Relaxed surfaces of Hf2GaAl (Amm2)

Miller indices refer to the conventional cell with roughly a = 4.2 Å, b = 3.2 Å, c = 10.8 Å. A slab's termination, or an adsorbate's site, needn't be the most stable one. Unless it was free, the lattice is the bulk crystal's, which may come from another functional.

A (111) slab (6 Al, 6 Ga and 12 Hf atoms), relaxed in r2SCAN with the first 8 atoms held:
24
Lattice="5.3236 0 0 1.0498 5.494 0 0 0 28.5384" pbc="T T F"
Ga 3.224 5.32 12.556
Hf 4.836 0.742 12.779
Hf 2.174 2.59 13.229
Al 4.836 3.517 13.455
Ga 1.124 4.704 15.083
Hf 2.736 0.126 15.307
Hf 5.398 1.974 15.757
Al 2.736 2.901 15.983
Ga 0.84 1.041 7.518
Hf 3.626 1.979 7.856
Al 3.655 4.776 8.213
Hf 1.019 3.797 8.259
Ga 4.252 0.409 10.037
Hf 1.62 1.357 10.243
Hf 4.239 3.215 10.652
Al 1.567 4.131 10.984
Ga 4.4 4.088 17.545
Hf 1.727 4.987 17.898
Hf 3.268 1.361 18.296
Al 0.635 2.305 18.513
Hf 4.891 4.404 20.257
Ga 2.241 3.428 20.364
Hf 1.31 0.712 20.681
Al 4.05 1.676 21.032

A (211) slab (7 Al, 7 Ga and 14 Hf atoms), relaxed in r2SCAN with the first 10 atoms held:
28
Lattice="5.5934 0 0 -1.9984 7.6079 0 0 0 26.6024" pbc="T T F"
Al 3.363 4.95 11.44
Ga 0.237 1.532 11.69
Hf 2.952 2.245 12.153
Hf -0.362 6.91 12.712
Al 4.362 0.018 13.177
Ga -0.762 4.208 13.427
Hf 1.953 4.921 13.89
Hf 0.637 1.978 14.449
Al 3.363 2.694 14.914
Ga -1.761 6.884 15.165
Hf 0.685 6.615 7.735
Al 3.468 7.43 7.912
Ga 0.171 4.001 8.159
Hf 2.906 4.638 8.708
Hf 1.662 1.526 9.371
Al 4.394 2.187 9.364
Ga -0.794 6.448 9.996
Hf 1.965 7.171 10.435
Hf 0.671 4.205 10.973
Hf 2.916 0.025 15.625
Hf -0.381 4.661 16.164
Al 2.367 5.383 16.613
Ga 4.811 2.055 17.242
Hf 1.932 2.687 17.254
Hf -1.316 7.211 17.869
Al 3.42 0.234 18.457
Ga 3.666 4.493 18.712
Hf 0.847 5.17 18.886
